Relaxed structures from a DFT study of Ti at the Σ7 (21-30)[0001] symmetric tilt grain boundary in hcp Ru

They can include metastable forms and reference structures, such as a clean host or a free molecule. Learned potentials proposed many of the starting structures, and made any amorphous part.

A periodic cell (Ru107Ti), relaxed in r2SCAN with the first 16 atoms held:
108
Lattice="4.2623 7.1544 0 -4.2623 7.1544 0 0 0 24.4834" pbc="T T T"
Ru 1.066 2.713 0.559
Ru -1.065 4.311 0.594
Ru 1.066 9.867 0.559
Ru -1.065 11.465 0.594
Ru -3.196 7.284 0.99
Ru 1.066 7.285 0.99
Ru -1.065 8.839 1.774
Ru 3.197 8.84 1.774
Ru 1.066 2.329 22.514
Ru 1.066 9.484 22.514
Ru -1.065 6.449 23.426
Ru 3.197 6.448 23.426
Ru 1.066 4.989 23.677
Ru 1.066 12.144 23.677
Ru -1.065 8.812 23.876
Ru 3.197 8.812 23.876
Ru 1.066 4.815 2.067
Ru 1.066 11.97 2.067
Ru -1.065 6.302 2.336
Ru 3.197 6.302 2.338
Ru 1.066 2.237 3.127
Ru 1.066 9.392 3.127
Ru -1.065 3.786 3.3
Ru -1.066 10.94 3.3
Ru -3.196 6.85 3.829
Ru 1.066 6.849 3.829
Ru -1.065 8.367 4.285
Ru 3.198 8.366 4.285
Ru 1.066 4.298 4.772
Ru 1.066 11.452 4.772
Ru -1.065 5.84 5.029
Ru 3.197 5.84 5.031
Ru -3.196 8.887 5.734
Ru 1.066 8.886 5.734
Ru -1.065 3.267 5.979
Ru -1.065 10.42 5.983
Ru -3.197 6.352 6.514
Ru 1.066 6.352 6.514
Ru -1.065 7.877 6.918
Ru 3.197 7.876 6.913
Ru 1.066 3.795 7.439
Ru 1.065 10.95 7.439
Ru -1.065 5.33 7.666
Ru -1.065 12.482 7.671
Ru -3.198 8.406 8.395
Ru 1.067 8.406 8.395
Ru -1.065 2.778 8.672
Ru -1.065 9.935 8.669
Ru -3.2 5.849 9.104
Ru 1.07 5.848 9.104
Ru -1.066 7.356 9.535
Ru 3.197 7.364 9.542
Ru 1.079 3.277 10.145
Ru 1.053 10.432 10.145
Ru -1.066 4.83 10.262
Ru -1.066 11.998 10.289
Ru -3.178 7.875 11.143
Ru 1.048 7.875 11.143
Ru -1.065 2.217 11.377
Ru -1.066 9.359 11.428
Ru -3.184 5.503 11.634
Ru 1.052 5.504 11.634
Ru 1.057 2.838 12.834
Ru -1.065 4.444 12.799
Ru 1.076 9.993 12.834
Ru -1.065 11.635 12.822
Ti 3.198 7.136 12.95
Ru -1.065 7.025 13.233
Ru -3.168 5.476 14.021
Ru 1.039 5.476 14.021
Ru -1.066 2.314 14.313
Ru -1.065 9.497 14.309
Ru -3.185 7.982 14.59
Ru 1.053 7.982 14.59
Ru -1.065 4.913 15.384
Ru -1.065 12.078 15.378
Ru 1.07 3.365 15.547
Ru 1.062 10.52 15.547
Ru 3.197 7.445 16.131
Ru -1.065 7.452 16.088
Ru -3.195 5.945 16.535
Ru 1.065 5.945 16.535
Ru -1.065 2.855 17.016
Ru -1.065 10.022 17.018
Ru -3.194 8.477 17.281
Ru 1.065 8.477 17.282
Ru -1.065 5.431 17.989
Ru 3.197 5.426 17.992
Ru 1.065 3.892 18.235
Ru 1.067 11.047 18.235
Ru -1.066 7.965 18.764
Ru 3.197 7.965 18.758
Ru -3.194 6.442 19.171
Ru 1.063 6.442 19.171
Ru -1.065 3.366 19.694
Ru -1.065 10.518 19.692
Ru 1.066 1.834 19.916
Ru 1.066 8.988 19.916
Ru -1.065 5.912 20.647
Ru 3.197 5.913 20.648
Ru 1.067 4.384 20.92
Ru 1.066 11.539 20.92
Ru -1.064 8.474 21.351
Ru 3.197 8.471 21.35
Ru -3.196 6.958 21.799
Ru 1.066 6.958 21.799
Ru -1.065 3.901 22.402
Ru -1.065 11.056 22.403

A periodic cell (Ru107Ti), relaxed in r2SCAN with the first 16 atoms held:
108
Lattice="4.2623 7.1544 0 -4.2623 7.1544 0 0 0 24.4834" pbc="T T T"
Ru 1.066 2.713 0.559
Ru -1.065 4.311 0.594
Ru 1.066 9.867 0.559
Ru -1.065 11.465 0.594
Ru -3.196 7.284 0.99
Ru 1.066 7.285 0.99
Ru -1.065 8.839 1.774
Ru 3.197 8.84 1.774
Ru 1.066 2.329 22.514
Ru 1.066 9.484 22.514
Ru -1.065 6.449 23.426
Ru 3.197 6.448 23.426
Ru 1.066 4.989 23.677
Ru 1.066 12.144 23.677
Ru -1.065 8.812 23.876
Ru 3.197 8.812 23.876
Ru 1.066 4.808 2.072
Ru 1.066 11.963 2.071
Ru -1.065 6.296 2.342
Ru 3.196 6.296 2.342
Ru 1.066 2.222 3.133
Ru 1.066 9.377 3.13
Ru -1.066 3.772 3.303
Ru -1.065 10.926 3.303
Ru -3.196 6.833 3.832
Ru 1.066 6.834 3.839
Ru -1.063 8.348 4.289
Ru 3.196 8.348 4.289
Ru 1.066 4.277 4.774
Ru 1.066 11.429 4.776
Ru -1.065 5.818 5.035
Ru 3.198 5.818 5.035
Ru -3.196 8.858 5.741
Ru 1.066 8.858 5.746
Ru -1.065 3.24 5.991
Ru -1.065 10.395 5.991
Ru -3.197 6.324 6.518
Ru 1.066 6.324 6.52
Ru -1.064 7.837 6.93
Ru 3.196 7.837 6.929
Ru 1.066 3.768 7.448
Ru 1.066 10.922 7.451
Ru -1.067 5.297 7.67
Ru -1.063 12.452 7.67
Ru -3.196 8.366 8.4
Ru 1.066 8.369 8.413
Ru -1.061 2.728 8.679
Ru -1.07 9.883 8.679
Ru -3.196 5.827 9.102
Ru 1.066 5.796 9.105
Ru -1.053 7.333 9.617
Ru 3.184 7.333 9.617
Ru 1.066 3.237 10.141
Ru 1.066 10.368 10.137
Ru -1.062 4.775 10.258
Ru -1.068 11.93 10.258
Ru 1.067 7.933 11.248
Ti -3.196 7.902 11.285
Ru -1.078 2.228 11.453
Ru -1.052 9.382 11.453
Ru -3.197 5.481 11.592
Ru 1.066 5.513 11.614
Ru -1.069 4.51 12.812
Ru -1.061 11.665 12.812
Ru 1.066 2.972 12.874
Ru 1.066 10.062 12.851
Ru -1.026 7.081 13.172
Ru 3.156 7.081 13.17
Ru -3.196 5.55 13.997
Ru 1.066 5.51 14.014
Ru -1.06 2.392 14.304
Ru -1.07 9.546 14.304
Ru -3.197 8.062 14.547
Ru 1.065 8.064 14.568
Ru -1.07 4.959 15.375
Ru -1.06 12.113 15.376
Ru 1.066 10.577 15.54
Ru 1.066 3.413 15.557
Ru -1.067 7.5 16.061
Ru 3.199 7.5 16.061
Ru -3.196 5.982 16.529
Ru 1.066 5.983 16.526
Ru -1.067 2.897 17.016
Ru -1.063 10.051 17.016
Ru -3.196 8.51 17.273
Ru 1.066 8.508 17.268
Ru -1.065 5.46 17.982
Ru 3.196 5.46 17.982
Ru 1.066 3.927 18.232
Ru 1.066 11.081 18.23
Ru -1.065 7.99 18.751
Ru 3.196 7.99 18.751
Ru -3.196 6.465 19.166
Ru 1.066 6.467 19.166
Ru -1.066 3.388 19.685
Ru -1.065 10.542 19.685
Ru 1.066 1.855 19.906
Ru 1.066 9.012 19.907
Ru -1.065 5.928 20.643
Ru 3.197 5.928 20.643
Ru 1.066 4.398 20.919
Ru 1.066 11.553 20.919
Ru -1.065 8.489 21.343
Ru 3.197 8.489 21.343
Ru -3.196 6.969 21.796
Ru 1.066 6.969 21.796
Ru -1.065 3.907 22.401
Ru -1.065 11.061 22.401

A periodic cell (Ru107Ti), relaxed in r2SCAN with the first 16 atoms held:
108
Lattice="4.2623 7.1544 0 -4.2623 7.1544 0 0 0 24.4834" pbc="T T T"
Ru 1.066 2.713 0.559
Ru -1.065 4.311 0.594
Ru 1.066 9.867 0.559
Ru -1.065 11.465 0.594
Ru -3.196 7.284 0.99
Ru 1.066 7.285 0.99
Ru -1.065 8.839 1.774
Ru 3.197 8.84 1.774
Ru 1.066 2.329 22.514
Ru 1.066 9.484 22.514
Ru -1.065 6.449 23.426
Ru 3.197 6.448 23.426
Ru 1.066 4.989 23.677
Ru 1.066 12.144 23.677
Ru -1.065 8.812 23.876
Ru 3.197 8.812 23.876
Ru 1.065 4.809 2.068
Ru 1.067 11.963 2.068
Ru -1.066 6.295 2.336
Ru 3.197 6.296 2.338
Ru 1.067 2.221 3.127
Ru 1.065 9.376 3.127
Ru -1.065 3.77 3.299
Ru -1.065 10.928 3.297
Ru -3.198 6.832 3.833
Ru 1.068 6.832 3.833
Ru -1.065 8.347 4.291
Ru 3.198 8.347 4.287
Ru 1.067 4.272 4.776
Ru 1.065 11.425 4.776
Ru -1.065 5.814 5.034
Ru 3.197 5.819 5.037
Ru -3.197 8.855 5.742
Ru 1.066 8.856 5.742
Ru -1.065 3.241 5.995
Ru -1.065 10.386 5.996
Ru -3.191 6.322 6.521
Ru 1.06 6.322 6.521
Ru -1.065 7.824 6.891
Ru 3.197 7.824 6.916
Ru 1.065 3.761 7.447
Ru 1.067 10.916 7.447
Ru -1.065 5.296 7.666
Ru -1.065 12.446 7.651
Ru -3.2 8.355 8.406
Ru 1.071 8.355 8.406
Ru -1.065 2.726 8.675
Ru -1.065 9.88 8.685
Ru -3.231 5.802 9.098
Ru 1.102 5.803 9.098
Ru 3.197 7.337 9.578
Ti -1.066 7.351 9.762
Ru 1.085 3.21 10.155
Ru -1.065 4.743 10.235
Ru 1.048 10.365 10.155
Ru -1.065 11.954 10.286
Ru -3.253 7.901 11.265
Ru 1.123 7.901 11.265
Ru -1.065 2.248 11.43
Ru -1.065 9.361 11.486
Ru -3.146 5.509 11.604
Ru 1.015 5.51 11.604
Ru -1.065 4.499 12.815
Ru 1.07 10.066 12.85
Ru -1.065 11.655 12.792
Ru 1.064 2.912 12.85
Ru -1.065 7.076 13.206
Ru 3.197 7.067 13.267
Ru -3.203 5.517 14.005
Ru 1.073 5.517 14.005
Ru -1.065 2.396 14.322
Ru -1.065 9.545 14.314
Ru -3.198 8.054 14.575
Ru 1.068 8.054 14.575
Ru -1.065 4.96 15.374
Ru -1.065 12.119 15.368
Ru 1.068 3.42 15.548
Ru 1.064 10.574 15.548
Ru -1.065 7.502 16.071
Ru 3.198 7.505 16.075
Ru -3.194 5.983 16.527
Ru 1.065 5.983 16.527
Ru -1.065 2.897 17.018
Ru -1.065 10.053 17.019
Ru -3.195 8.51 17.275
Ru 1.066 8.51 17.275
Ru -1.065 5.459 17.986
Ru 3.197 5.461 17.981
Ru 1.067 3.926 18.232
Ru 1.066 11.08 18.232
Ru -1.065 7.991 18.754
Ru 3.197 7.992 18.757
Ru -3.196 6.466 19.167
Ru 1.066 6.466 19.167
Ru -1.065 3.389 19.688
Ru -1.065 10.543 19.687
Ru 1.066 1.858 19.91
Ru 1.066 9.012 19.911
Ru -1.065 5.928 20.644
Ru 3.197 5.927 20.644
Ru 1.066 4.399 20.92
Ru 1.066 11.553 20.92
Ru -1.065 8.489 21.346
Ru 3.197 8.488 21.346
Ru -3.196 6.969 21.797
Ru 1.066 6.969 21.797
Ru -1.065 3.906 22.402
Ru -1.065 11.061 22.402

A periodic cell (Ru107Ti), relaxed in r2SCAN with the first 16 atoms held:
108
Lattice="4.2623 7.1544 0 -4.2623 7.1544 0 0 0 24.4834" pbc="T T T"
Ru 1.066 2.713 0.559
Ru -1.065 4.311 0.594
Ru 1.066 9.867 0.559
Ru -1.065 11.465 0.594
Ru -3.196 7.284 0.99
Ru 1.066 7.285 0.99
Ru -1.065 8.839 1.774
Ru 3.197 8.84 1.774
Ru 1.066 2.329 22.514
Ru 1.066 9.484 22.514
Ru -1.065 6.449 23.426
Ru 3.197 6.448 23.426
Ru 1.066 4.989 23.677
Ru 1.066 12.144 23.677
Ru -1.065 8.812 23.876
Ru 3.197 8.812 23.876
Ru 1.066 4.817 2.068
Ru 1.066 11.972 2.068
Ru -1.065 6.304 2.338
Ru 3.197 6.304 2.338
Ru 1.066 2.244 3.127
Ru 1.066 9.397 3.128
Ru -1.065 3.79 3.3
Ru -1.065 10.944 3.3
Ru -3.196 6.855 3.83
Ru 1.067 6.855 3.83
Ru -1.065 8.374 4.289
Ru 3.198 8.374 4.289
Ru 1.066 4.304 4.774
Ru 1.066 11.459 4.774
Ru -1.064 5.847 5.033
Ru 3.197 5.846 5.033
Ru -3.196 8.893 5.742
Ru 1.066 8.894 5.74
Ru -1.065 3.274 5.988
Ru -1.065 10.428 5.988
Ru -3.197 6.36 6.515
Ru 1.066 6.362 6.516
Ru -1.064 7.885 6.924
Ru 3.196 7.885 6.924
Ru 1.066 3.811 7.442
Ru 1.066 10.964 7.441
Ru -1.064 5.339 7.672
Ru -1.065 12.493 7.672
Ru -3.196 8.42 8.396
Ru 1.066 8.418 8.402
Ru -1.066 2.793 8.672
Ru -1.064 9.947 8.672
Ru -3.196 5.862 9.103
Ru 1.067 5.863 9.111
Ru -1.067 7.379 9.562
Ru 3.199 7.379 9.563
Ru 1.066 3.29 10.145
Ru 1.066 10.449 10.154
Ru -1.069 4.849 10.274
Ru -1.062 12.004 10.274
Ru -3.196 7.907 11.181
Ru 1.067 7.921 11.167
Ru -1.06 2.22 11.427
Ru -1.071 9.374 11.427
Ru -3.196 5.541 11.636
Ru 1.066 5.514 11.638
Ru 1.066 2.932 12.81
Ru -1.079 4.483 12.812
Ru 1.066 10.037 12.817
Ru -1.051 11.638 12.812
Ru -0.96 7.058 13.114
Ru 3.091 7.058 13.114
Ru -3.196 5.476 14.034
Ru 1.066 5.473 14.023
Ru -1.088 2.356 14.299
Ru -1.041 9.51 14.299
Ti -3.197 7.98 14.427
Ru 1.066 8.031 14.549
Ru -1.067 4.906 15.388
Ru -1.063 12.06 15.387
Ru 1.066 3.362 15.56
Ru 1.066 10.516 15.569
Ru -1.054 7.462 16.056
Ru 3.186 7.462 16.057
Ru -3.196 5.947 16.536
Ru 1.066 5.922 16.528
Ru -1.062 2.849 17.009
Ru -1.068 10.003 17.009
Ru -3.196 8.475 17.291
Ru 1.066 8.471 17.277
Ru -1.066 5.426 17.987
Ru 3.198 5.426 17.987
Ru 1.066 3.89 18.23
Ru 1.066 11.048 18.228
Ru -1.066 7.955 18.756
Ru 3.198 7.955 18.756
Ru -3.196 6.438 19.168
Ru 1.066 6.442 19.166
Ru -1.066 3.364 19.687
Ru -1.065 10.518 19.688
Ru 1.066 1.829 19.909
Ru 1.066 8.986 19.908
Ru -1.065 5.91 20.645
Ru 3.197 5.91 20.645
Ru 1.066 4.383 20.923
Ru 1.066 11.537 20.922
Ru -1.065 8.474 21.348
Ru 3.198 8.474 21.348
Ru -3.196 6.956 21.798
Ru 1.066 6.957 21.794
Ru -1.065 3.897 22.403
Ru -1.065 11.052 22.403

A periodic cell (Ru107Ti), relaxed in r2SCAN with the first 16 atoms held:
108
Lattice="4.2623 7.1544 0 -4.2623 7.1544 0 0 0 24.4834" pbc="T T T"
Ru 1.066 2.713 0.559
Ru -1.065 4.311 0.594
Ru 1.066 9.867 0.559
Ru -1.065 11.465 0.594
Ru -3.196 7.284 0.99
Ru 1.066 7.285 0.99
Ru -1.065 8.839 1.774
Ru 3.197 8.84 1.774
Ru 1.066 2.329 22.514
Ru 1.066 9.484 22.514
Ru -1.065 6.449 23.426
Ru 3.197 6.448 23.426
Ru 1.066 4.989 23.677
Ru 1.066 12.144 23.677
Ru -1.065 8.812 23.876
Ru 3.197 8.812 23.876
Ru 1.067 4.814 2.068
Ru 1.066 11.968 2.067
Ru -1.065 6.301 2.337
Ru 3.197 6.301 2.338
Ru 1.065 2.237 3.127
Ru 1.067 9.391 3.127
Ru -1.065 3.784 3.299
Ru -1.065 10.938 3.302
Ru -3.195 6.848 3.828
Ru 1.066 6.848 3.828
Ru -1.065 8.363 4.281
Ru 3.198 8.365 4.282
Ru 1.066 4.297 4.772
Ru 1.066 11.451 4.772
Ru -1.065 5.837 5.029
Ru 3.197 5.84 5.03
Ru -3.196 8.885 5.735
Ru 1.066 8.885 5.735
Ru -1.065 3.264 5.986
Ru -1.065 10.417 5.983
Ru -3.196 6.35 6.514
Ru 1.064 6.35 6.514
Ru -1.065 7.873 6.917
Ru 3.197 7.874 6.918
Ru 1.067 3.792 7.437
Ru 1.064 10.946 7.437
Ru -1.065 5.321 7.668
Ru -1.065 12.479 7.659
Ru -3.191 8.406 8.403
Ru 1.06 8.406 8.403
Ru -1.066 2.77 8.665
Ru -1.065 9.939 8.662
Ru -3.202 5.846 9.101
Ru 1.072 5.846 9.101
Ru -1.066 7.355 9.536
Ru 3.197 7.361 9.536
Ru 1.046 3.268 10.152
Ru 1.086 10.423 10.152
Ru -1.066 4.83 10.269
Ru -1.065 11.987 10.277
Ru -3.236 7.848 11.153
Ru 1.105 7.847 11.153
Ru -1.065 2.201 11.422
Ti -1.066 9.244 11.437
Ru -3.176 5.489 11.634
Ru 1.044 5.489 11.634
Ru 1.049 2.854 12.849
Ru -1.066 4.452 12.816
Ru 1.083 10.009 12.849
Ru -1.066 11.612 12.78
Ru -1.066 7.021 13.237
Ru 3.196 7.025 13.255
Ru -3.206 5.466 14.02
Ru 1.076 5.465 14.02
Ru -1.065 2.34 14.327
Ru -1.065 9.511 14.334
Ru -3.194 8.016 14.589
Ru 1.062 8.016 14.589
Ru -1.065 4.915 15.381
Ru -1.065 12.072 15.379
Ru 1.067 3.376 15.556
Ru 1.064 10.53 15.556
Ru -1.065 7.46 16.078
Ru 3.197 7.467 16.08
Ru -3.195 5.949 16.532
Ru 1.065 5.949 16.532
Ru -1.065 2.863 17.021
Ru -1.065 10.016 17.024
Ru -3.194 8.474 17.281
Ru 1.064 8.474 17.281
Ru -1.065 5.432 17.989
Ru 3.197 5.435 17.986
Ru 1.066 3.899 18.238
Ru 1.066 11.053 18.237
Ru -1.066 7.965 18.766
Ru 3.196 7.965 18.765
Ru -3.196 6.445 19.169
Ru 1.065 6.445 19.169
Ru -1.066 3.367 19.692
Ru -1.066 10.522 19.69
Ru 1.066 1.838 19.915
Ru 1.067 8.993 19.915
Ru -1.065 5.914 20.644
Ru 3.197 5.913 20.643
Ru 1.066 4.385 20.919
Ru 1.066 11.539 20.919
Ru -1.065 8.474 21.349
Ru 3.198 8.473 21.35
Ru -3.197 6.958 21.798
Ru 1.066 6.959 21.798
Ru -1.065 3.903 22.405
Ru -1.065 11.058 22.404

A periodic cell (Ru107Ti), relaxed in r2SCAN with the first 16 atoms held:
108
Lattice="4.2623 7.1544 0 -4.2623 7.1544 0 0 0 24.4834" pbc="T T T"
Ru 1.066 2.713 0.559
Ru -1.065 4.311 0.594
Ru 1.066 9.867 0.559
Ru -1.065 11.465 0.594
Ru -3.196 7.284 0.99
Ru 1.066 7.285 0.99
Ru -1.065 8.839 1.774
Ru 3.197 8.84 1.774
Ru 1.066 2.329 22.514
Ru 1.066 9.484 22.514
Ru -1.065 6.449 23.426
Ru 3.197 6.448 23.426
Ru 1.066 4.989 23.677
Ru 1.066 12.144 23.677
Ru -1.065 8.812 23.876
Ru 3.197 8.812 23.876
Ru 1.066 4.809 2.075
Ru 1.066 11.964 2.072
Ru -1.064 6.297 2.349
Ru 3.196 6.297 2.35
Ru 1.066 2.223 3.133
Ru 1.066 9.376 3.133
Ru -1.066 3.774 3.304
Ru -1.065 10.928 3.304
Ru -3.196 6.836 3.844
Ru 1.066 6.833 3.854
Ru -1.065 8.349 4.294
Ru 3.198 8.349 4.294
Ru 1.066 4.277 4.781
Ru 1.066 11.429 4.782
Ru -1.065 5.817 5.04
Ru 3.198 5.817 5.04
Ru -3.196 8.861 5.75
Ru 1.066 8.863 5.75
Ru -1.064 3.243 5.998
Ru -1.066 10.397 5.998
Ru -3.196 6.329 6.522
Ru 1.066 6.323 6.528
Ru -1.062 7.841 6.935
Ru 3.195 7.84 6.935
Ru 1.066 3.767 7.466
Ru 1.066 10.927 7.452
Ru -1.063 5.302 7.684
Ru -1.066 12.457 7.684
Ru -3.196 8.371 8.413
Ru 1.066 8.361 8.423
Ru -1.064 2.737 8.671
Ru -1.066 9.891 8.671
Ru -3.195 5.826 9.105
Ru 1.066 5.83 9.141
Ru -1.062 7.328 9.615
Ru 3.194 7.327 9.614
Ru 1.067 3.198 10.158
Ru 1.067 10.374 10.15
Ru -1.105 4.77 10.275
Ru -1.024 11.924 10.274
Ru -3.196 7.901 11.245
Ru 1.066 7.937 11.228
Ru -1.057 2.218 11.445
Ru -1.073 9.373 11.444
Ru -3.196 5.5 11.611
Ti 1.068 5.532 11.601
Ru 1.066 2.913 12.835
Ru -1.132 4.486 12.809
Ru 1.066 10.046 12.844
Ru -0.998 11.64 12.809
Ru -1.041 7.101 13.149
Ru 3.172 7.1 13.152
Ru -3.196 5.549 14.013
Ru 1.066 5.514 13.96
Ru -1.062 2.377 14.313
Ru -1.068 9.531 14.313
Ru -3.196 8.048 14.556
Ru 1.066 8.044 14.56
Ru -1.07 4.954 15.36
Ru -1.06 12.109 15.359
Ru 1.066 3.418 15.526
Ru 1.066 10.568 15.541
Ru -1.062 7.487 16.061
Ru 3.195 7.487 16.061
Ru -3.196 5.976 16.53
Ru 1.067 5.968 16.51
Ru -1.062 2.894 17.003
Ru -1.068 10.049 17.003
Ru -3.196 8.507 17.262
Ru 1.066 8.505 17.258
Ru -1.064 5.452 17.976
Ru 3.196 5.451 17.976
Ru 1.066 3.919 18.227
Ru 1.066 11.073 18.223
Ru -1.065 7.987 18.744
Ru 3.196 7.987 18.744
Ru 1.066 6.461 19.147
Ru -3.196 6.462 19.161
Ru -1.066 3.382 19.683
Ru -1.065 10.537 19.682
Ru 1.066 1.852 19.904
Ru 1.066 9.005 19.905
Ru -1.064 5.926 20.634
Ru 3.195 5.926 20.634
Ru 1.066 4.395 20.912
Ru 1.066 11.55 20.914
Ru -1.064 8.485 21.34
Ru 3.197 8.485 21.34
Ru -3.197 6.965 21.791
Ru 1.066 6.965 21.793
Ru -1.064 3.907 22.398
Ru -1.065 11.061 22.398

A periodic cell (Ru107Ti), relaxed in r2SCAN with the first 16 atoms held:
108
Lattice="4.2623 7.1544 0 -4.2623 7.1544 0 0 0 24.4834" pbc="T T T"
Ru 1.066 2.713 0.559
Ru -1.065 4.311 0.594
Ru 1.066 9.867 0.559
Ru -1.065 11.465 0.594
Ru -3.196 7.284 0.99
Ru 1.066 7.285 0.99
Ru -1.065 8.839 1.774
Ru 3.197 8.84 1.774
Ru 1.066 2.329 22.514
Ru 1.066 9.484 22.514
Ru -1.065 6.449 23.426
Ru 3.197 6.448 23.426
Ru 1.066 4.989 23.677
Ru 1.066 12.144 23.677
Ru -1.065 8.812 23.876
Ru 3.197 8.812 23.876
Ru 1.066 4.813 2.071
Ru 1.066 11.967 2.071
Ru -1.066 6.3 2.341
Ru 3.197 6.3 2.341
Ru 1.066 2.234 3.132
Ru 1.066 9.388 3.132
Ru -1.065 3.783 3.304
Ru -1.066 10.937 3.304
Ru -3.196 6.844 3.834
Ru 1.066 6.845 3.831
Ru -1.064 8.361 4.29
Ru 3.197 8.361 4.29
Ru 1.066 4.291 4.781
Ru 1.066 11.446 4.779
Ru -1.063 5.835 5.04
Ru 3.195 5.834 5.04
Ru -3.196 8.877 5.742
Ru 1.066 8.874 5.744
Ru -1.066 3.255 5.991
Ru -1.064 10.41 5.991
Ru -3.197 6.344 6.52
Ru 1.066 6.343 6.533
Ru -1.065 7.866 6.932
Ru 3.198 7.866 6.931
Ru 1.066 3.786 7.446
Ru 1.066 10.941 7.45
Ru -1.065 5.318 7.674
Ru -1.065 12.472 7.674
Ru -3.197 8.397 8.412
Ru 1.066 8.392 8.413
Ru -1.063 2.769 8.682
Ru -1.067 9.923 8.682
Ru -3.196 5.837 9.101
Ru 1.066 5.827 9.121
Ru -1.06 7.35 9.568
Ru 3.191 7.35 9.568
Ru 1.066 3.265 10.166
Ru 1.067 10.407 10.159
Ru -1.072 4.822 10.28
Ru -1.059 11.977 10.28
Ru -3.196 7.905 11.186
Ru 1.066 7.871 11.207
Ru -1.063 2.186 11.436
Ru -1.068 9.34 11.436
Ru -3.196 5.534 11.617
Ru 1.066 5.486 11.656
Ru 1.066 2.898 12.842
Ru -1.136 4.462 12.8
Ru 1.066 10.012 12.832
Ru -0.994 11.616 12.8
Ru -1.124 7.077 13.188
Ru 3.253 7.077 13.189
Ru -3.196 5.5 14.01
Ti 1.065 5.591 14.02
Ru -1.059 2.376 14.311
Ru -1.071 9.53 14.311
Ru -3.197 8.045 14.573
Ru 1.066 8.056 14.575
Ru -1.083 4.916 15.364
Ru -1.048 12.072 15.363
Ru 1.066 3.349 15.549
Ru 1.065 10.532 15.548
Ru -1.059 7.464 16.054
Ru 3.192 7.464 16.054
Ru -3.196 5.96 16.527
Ru 1.066 5.962 16.524
Ru -1.065 2.872 17.018
Ru -1.065 10.026 17.018
Ru -3.196 8.488 17.268
Ru 1.066 8.479 17.266
Ru -1.065 5.439 17.978
Ru 3.197 5.439 17.978
Ru 1.066 3.903 18.221
Ru 1.066 11.064 18.227
Ru -1.065 7.97 18.755
Ru 3.196 7.97 18.755
Ru 1.066 6.446 19.16
Ru -3.197 6.454 19.162
Ru -1.066 3.373 19.683
Ru -1.066 10.527 19.683
Ru 1.066 1.84 19.911
Ru 1.066 8.997 19.909
Ru -1.066 5.916 20.64
Ru 3.198 5.915 20.64
Ru 1.066 4.388 20.919
Ru 1.066 11.541 20.916
Ru -1.065 8.477 21.345
Ru 3.198 8.477 21.344
Ru -3.197 6.961 21.792
Ru 1.066 6.959 21.787
Ru -1.065 3.903 22.403
Ru -1.065 11.058 22.403

A slab (Ru107Ti, net moment 3.4 μB), relaxed in r2SCAN with the first 16 atoms held:
108
Lattice="4.2623 7.1544 0 -4.2623 7.1544 0 0 0 36.46" pbc="T T F"
Ru 1.067 2.347 16.278
Ru 1.067 9.502 16.278
Ru -1.064 6.462 17.182
Ru 3.198 6.462 17.182
Ru 1.067 4.999 17.436
Ru 1.067 12.153 17.436
Ru -1.064 8.826 17.639
Ru 3.198 8.826 17.639
Ru 1.067 2.718 18.807
Ru -1.064 4.32 18.838
Ru 1.067 9.873 18.807
Ru -1.064 11.473 18.838
Ru -3.195 7.293 19.244
Ru 1.067 7.293 19.244
Ru -1.064 8.841 20.022
Ru 3.198 8.842 20.022
Ru -1.099 4.439 6.5
Ru -1.03 11.593 6.5
Ti 1.068 2.938 6.749
Ru 1.067 10.01 6.752
Ru -1.053 6.934 7.329
Ru 3.187 6.934 7.329
Ru -3.195 5.445 7.59
Ru 1.067 5.438 7.576
Ru -1.04 2.349 8.118
Ru -1.088 9.503 8.119
Ru -3.195 7.968 8.43
Ru 1.067 8.01 8.426
Ru -1.065 4.928 9.023
Ru -1.064 12.082 9.023
Ru 1.067 3.43 9.328
Ru 1.067 10.566 9.293
Ru -1.062 7.468 9.902
Ru 3.196 7.468 9.902
Ru 1.067 5.948 10.22
Ru -3.195 5.954 10.23
Ru -1.062 2.874 10.797
Ru -1.067 10.029 10.797
Ru -3.195 8.492 11.059
Ru 1.067 8.496 11.065
Ru -1.064 5.437 11.726
Ru 3.198 5.437 11.726
Ru 1.067 3.909 12.002
Ru 1.067 11.065 11.985
Ru -1.064 7.979 12.535
Ru 3.198 7.979 12.535
Ru -3.195 6.452 12.912
Ru 1.067 6.458 12.91
Ru -1.068 3.384 13.449
Ru -1.061 10.538 13.449
Ru 1.067 1.853 13.683
Ru 1.067 9.004 13.683
Ru -1.065 5.927 14.39
Ru 3.199 5.927 14.389
Ru 1.067 4.397 14.674
Ru 1.067 11.555 14.682
Ru -1.065 8.485 15.118
Ru 3.199 8.485 15.118
Ru -3.195 6.969 15.554
Ru 1.067 6.969 15.553
Ru -1.063 3.916 16.165
Ru -1.065 11.071 16.165
Ru 1.067 4.815 20.315
Ru 1.067 11.969 20.315
Ru -1.064 6.302 20.595
Ru 3.198 6.302 20.595
Ru 1.067 2.235 21.374
Ru 1.067 9.39 21.374
Ru -1.064 3.785 21.546
Ru -1.064 10.939 21.546
Ru -3.195 6.845 22.091
Ru 1.067 6.845 22.091
Ru -1.064 8.362 22.531
Ru 3.198 8.362 22.53
Ru 1.067 4.296 23.026
Ru 1.067 11.45 23.026
Ru -1.064 5.835 23.304
Ru 3.198 5.835 23.304
Ru -3.195 8.877 23.977
Ru 1.067 8.877 23.977
Ru -1.064 3.265 24.227
Ru -1.064 10.42 24.227
Ru -3.196 6.338 24.779
Ru 1.067 6.338 24.779
Ru -1.064 7.86 25.15
Ru 3.198 7.86 25.149
Ru 1.067 3.783 25.695
Ru 1.067 10.938 25.695
Ru -1.064 5.309 25.961
Ru -1.064 12.463 25.961
Ru -3.196 8.409 26.613
Ru 1.067 8.409 26.613
Ru -1.064 2.784 26.908
Ru -1.064 9.939 26.908
Ru -3.196 5.825 27.437
Ru 1.067 5.825 27.437
Ru -1.064 7.339 27.794
Ru 3.198 7.339 27.794
Ru 1.067 10.441 28.349
Ru 1.067 3.287 28.35
Ru -1.064 4.813 28.642
Ru -1.064 11.967 28.642
Ru -3.195 7.731 29.193
Ru 1.067 7.731 29.193
Ru -1.065 2.219 29.443
Ru -1.063 9.373 29.443
Ru -3.195 5.5 29.958
Ru 1.067 5.5 29.958
